Relaxed surfaces of Y2Mn2O7 (Fd-3m)

Miller indices refer to the conventional cell with roughly a = 9.9 Å. A slab's termination, or an adsorbate's site, needn't be the most stable one. Unless it was free, the lattice is the bulk crystal's, which may come from another functional.

A (211) slab (24 Mn, 84 O and 24 Y atoms, net moment 72 μB), relaxed in r2SCAN:
132
Lattice="6.9993 0 0 0 17.1446 0 0 0 27.4231" pbc="T T F"
O 2.881 6.089 7.499
O 0.197 5.889 7.593
Y 3.937 0.343 7.981
O 3.276 2.343 7.989
O 0.955 3.387 8.035
Mn 1.422 4.99 8.355
Mn 2.964 7.628 8.421
O 2.19 16.412 8.415
Y 5.15 5.464 8.488
O 4.675 7.699 8.458
O 1.733 12.248 8.502
O 5.244 12.399 8.479
Y 1.747 14.344 8.913
Mn 5.245 14.139 9.042
O 5.256 16.036 9.058
O 5.353 3.342 9.164
O 2.926 9.295 9.274
O 3.078 4.624 9.474
O 0.245 9.159 9.524
Y 0.026 11.435 9.589
Y 3.436 11.509 9.647
Mn 3.564 2.855 9.679
O 6.661 1.076 9.847
Mn 0.053 2.935 9.804
O 2.091 7.022 9.845
O 0.431 4.804 9.851
O 3.624 13.873 9.852
O 6.871 13.898 9.861
O 3.89 0.986 10.016
O 1.798 2.411 10.374
Y 1.634 0.12 10.486
O 5.233 6.294 10.558
Y 5.381 8.527 10.593
Mn 1.669 8.748 10.629
O 5.209 10.689 10.658
Mn 5.323 17.129 10.715
O 1.704 10.538 11.076
O 1.766 14.828 11.166
O 3.862 3.327 11.548
O 3.929 16.129 11.527
O 6.718 16.177 11.481
O 6.673 3.249 11.587
Y 3.402 5.772 11.55
Mn 0.037 14.32 11.742
O 0.372 8.019 11.849
O 3.174 8.172 11.829
Mn 3.497 14.317 11.751
Y 6.815 5.669 11.883
O 0.328 12.449 11.895
O 3.147 12.449 11.897
O 5.293 0.972 12.347
O 5.268 13.827 12.26
O 1.769 0.685 12.614
Mn 5.232 2.84 12.711
Y 1.822 2.856 12.695
O 1.725 5.034 12.682
Y 5.288 11.377 12.683
Mn 1.727 11.456 12.695
O 5.202 4.71 13.114
O 5.277 8.988 13.072
O 0.334 10.432 13.538
O 3.161 10.444 13.458
O 3.204 14.732 13.521
O 0.316 14.771 13.525
Mn 3.512 8.578 13.662
Y 3.536 17.099 13.653
Y 0.036 0.045 13.77
Mn 0.012 8.566 13.761
O 3.815 2.374 13.898
O 6.704 2.413 13.902
O 3.834 6.712 13.885
O 6.661 6.701 13.965
O 1.703 12.434 14.309
O 1.777 8.156 14.352
Mn 5.227 5.689 14.728
Y 1.789 5.767 14.74
O 5.224 12.111 14.741
Mn 1.732 14.304 14.712
Y 5.322 14.289 14.728
O 5.269 16.459 14.809
O 1.793 16.173 15.077
O 1.769 3.317 15.163
O 3.828 4.696 15.528
O 6.646 4.695 15.526
Y 3.316 11.476 15.541
O 6.674 8.972 15.594
O 3.872 9.126 15.574
Mn 3.537 2.824 15.681
Mn 6.997 2.827 15.672
O 3.174 13.896 15.836
O 0.429 1.016 15.896
O 3.218 0.967 15.942
Y 6.902 11.372 15.873
O 0.363 13.817 15.875
O 5.266 2.316 16.257
O 5.204 6.606 16.347
Mn 1.824 0.015 16.708
O 1.709 6.456 16.765
Mn 5.169 8.396 16.794
Y 1.881 8.618 16.83
O 1.733 10.851 16.865
Y 5.133 17.025 16.937
O 5.297 14.733 17.049
O 0.391 16.159 17.407
O 3.371 3.247 17.562
O 0.125 3.272 17.571
O 5.591 10.122 17.578
O 3.931 12.34 17.572
Mn 3.553 14.209 17.619
O 3.162 16.069 17.576
Mn 0.064 14.289 17.744
Y 6.935 5.636 17.776
Y 3.526 5.71 17.834
O 3.745 7.986 17.899
O 6.578 12.521 17.949
O 6.426 7.85 18.149
O 1.853 13.803 18.259
O 1.757 1.109 18.365
Mn 1.746 3.005 18.381
Y 5.247 2.801 18.51
O 1.744 4.745 18.944
O 5.233 4.896 18.922
Y 1.651 11.681 18.935
O 5.69 0.732 19.008
O 1.176 9.446 18.965
Mn 6.463 9.517 19.002
Mn 4.922 12.154 19.068
O 4.454 13.758 19.388
O 6.775 14.801 19.434
Y 0.437 16.802 19.443
O 3.697 11.255 19.83
O 6.381 11.055 19.924
